Relaxed structures from a DFT study of the Al-terminated θ-CuAl2(110) / one sheet of h-BN / Al-terminated θ-CuAl2(110) junction

They can include metastable forms and reference structures, such as a clean host or a free molecule. Learned potentials proposed many of the starting structures, and made any amorphous part.

The stack (Al20B4Cu12N4), relaxed in r2SCAN+rVV10 under constraints:
40
Lattice="4.8948 0 0 -2.4474 4.2836 0 0 0 38" pbc="T T F"
Al 2.447 2.919 6.5
Cu 1.224 0.778 7.235
Cu 3.671 0.778 7.235
Al 0 2.919 7.97
Al 2.447 1.558 9.323
Al 2.447 4.28 9.323
Al 0 2.919 10.677
Cu 1.224 0.778 11.383
Cu 3.671 0.778 11.384
Al 2.447 2.919 12.142
Al 2.447 0.022 13.442
Al 0.001 1.533 13.442
Al 2.447 2.92 14.907
Cu 1.224 0.778 15.535
Cu 3.671 0.778 15.534
Al 0 2.92 15.965
N -0.011 2.915 19.004
B -0.014 0.054 19.072
B 2.44 0.057 19.068
N 1.213 0.773 19.126
N 3.66 0.773 19.08
B -1.238 2.195 19.059
B 1.216 2.199 19.061
N 2.436 2.915 19.05
Al 1.224 0.778 22.166
Cu 0 2.919 22.596
Cu 2.447 2.919 22.597
Al 3.671 0.778 23.224
Al 1.223 2.164 24.689
Al -1.223 3.674 24.689
Al 3.671 0.777 25.989
Cu 0 2.919 26.748
Cu 2.447 2.919 26.747
Al 1.223 0.777 27.454
Al 3.671 2.138 28.807
Al 1.223 3.7 28.807
Al 1.223 0.777 30.161
Cu 0 2.919 30.896
Cu 2.447 2.919 30.896
Al 3.671 0.777 31.631

The stack (Al20B4Cu12N4), relaxed in r2SCAN+rVV10 under constraints:
40
Lattice="4.8948 0 0 -2.4474 4.2836 0 0 0 38" pbc="T T F"
Al 2.447 2.919 6.5
Cu 1.224 0.778 7.235
Cu 3.671 0.778 7.235
Al 0 2.919 7.97
Al 2.447 1.558 9.323
Al 2.447 4.28 9.323
Al 0 2.919 10.677
Cu 1.224 0.778 11.383
Cu 3.671 0.778 11.383
Al 2.447 2.919 12.14
Al 2.447 0.022 13.44
Al 0 1.533 13.44
Al 2.447 2.919 14.902
Cu 1.224 0.778 15.533
Cu 3.671 0.778 15.533
Al 0 2.919 15.952
N 0 2.927 19.036
B 0 0.071 19.083
B 2.447 0.071 19.076
N 1.224 0.785 19.079
N 3.671 0.785 19.079
B -1.224 2.206 19.079
B 1.224 2.206 19.079
N 2.447 2.927 19.122
Al 2.447 2.919 22.207
Cu 1.223 0.777 22.626
Cu 3.671 0.777 22.626
Al 0 2.919 23.256
Al 0 0.022 24.719
Al 2.447 1.533 24.719
Al 0 2.919 26.019
Cu 1.224 0.777 26.775
Cu 3.671 0.777 26.775
Al 2.447 2.919 27.482
Al 0 1.558 28.835
Al 0 4.28 28.835
Al 2.447 2.919 30.189
Cu 1.224 0.777 30.924
Cu 3.671 0.777 30.924
Al 0 2.919 31.659

The stack (Al20B4Cu12N4), relaxed in r2SCAN+rVV10 under constraints:
40
Lattice="4.8948 0 0 -2.4474 4.2836 0 0 0 38" pbc="T T F"
Al 2.447 2.919 6.5
Cu 1.224 0.778 7.235
Cu 3.671 0.778 7.235
Al 0 2.919 7.97
Al 2.447 1.558 9.323
Al 2.447 4.28 9.323
Al 0 2.919 10.677
Cu 1.224 0.778 11.383
Cu 3.671 0.778 11.383
Al 2.447 2.919 12.14
Al 2.447 0.022 13.44
Al 0 1.533 13.44
Al 2.447 2.919 14.902
Cu 1.224 0.777 15.533
Cu 3.671 0.777 15.533
Al 0 2.919 15.952
N 0 2.911 19.036
N 1.224 0.77 19.079
N 3.671 0.77 19.079
B 0 1.483 19.076
B 2.447 1.483 19.082
N 2.447 2.911 19.122
B -1.224 3.633 19.078
B 1.224 3.633 19.079
Al 2.448 2.919 22.206
Cu 1.224 0.777 22.625
Cu 3.671 0.777 22.625
Al 0 2.918 23.256
Al 0 0.021 24.718
Al 2.448 1.532 24.718
Al 0 2.918 26.018
Cu 1.224 0.777 26.774
Cu 3.671 0.777 26.774
Al 2.448 2.919 27.481
Al 0 1.557 28.834
Al 0 4.28 28.834
Al 2.448 2.919 30.188
Cu 1.224 0.777 30.923
Cu 3.671 0.777 30.923
Al 0 2.919 31.658

One of the parted halves (Al10B4Cu6N4), relaxed in r2SCAN+rVV10 with the first 7 atoms held:
24
Lattice="4.8948 0 0 -2.4474 4.2836 0 0 0 38" pbc="T T F"
Al 2.447 2.919 6.5
Cu 1.224 0.778 7.235
Cu 3.671 0.778 7.235
Al 0 2.919 7.97
Al 2.447 1.558 9.323
Al 2.447 4.28 9.323
Al 0 2.919 10.677
Cu 1.224 0.778 11.383
Cu 3.671 0.778 11.383
Al 2.447 2.92 12.139
Al 2.447 0.023 13.44
Al 0 1.533 13.44
Al 2.447 2.921 14.903
Cu 1.223 0.779 15.532
Cu 3.67 0.779 15.532
Al -0.001 2.92 15.958
B 0 0.063 19.116
B 2.448 0.067 19.111
N 1.224 0.78 19.134
N 3.671 0.78 19.134
B -1.227 2.203 19.108
B 1.227 2.203 19.108
N 0 2.922 19.075
N 2.448 2.922 19.121

One of the parted halves (Al10Cu6), relaxed in r2SCAN+rVV10 with the first 7 atoms held:
16
Lattice="4.8948 0 0 -2.4474 4.2836 0 0 0 38" pbc="T T F"
Al 1.223 0.777 27.454
Al 3.671 2.138 28.807
Al 1.223 3.7 28.807
Al 1.223 0.777 30.161
Cu 0 2.919 30.896
Cu 2.447 2.919 30.896
Al 3.671 0.777 31.631
Al 1.224 0.775 22.164
Cu 0.002 2.917 22.607
Cu 2.449 2.916 22.607
Al 3.673 0.775 23.249
Al 1.224 2.161 24.691
Al -1.223 3.675 24.691
Al 3.67 0.776 26.002
Cu 0 2.919 26.747
Cu 2.448 2.918 26.748
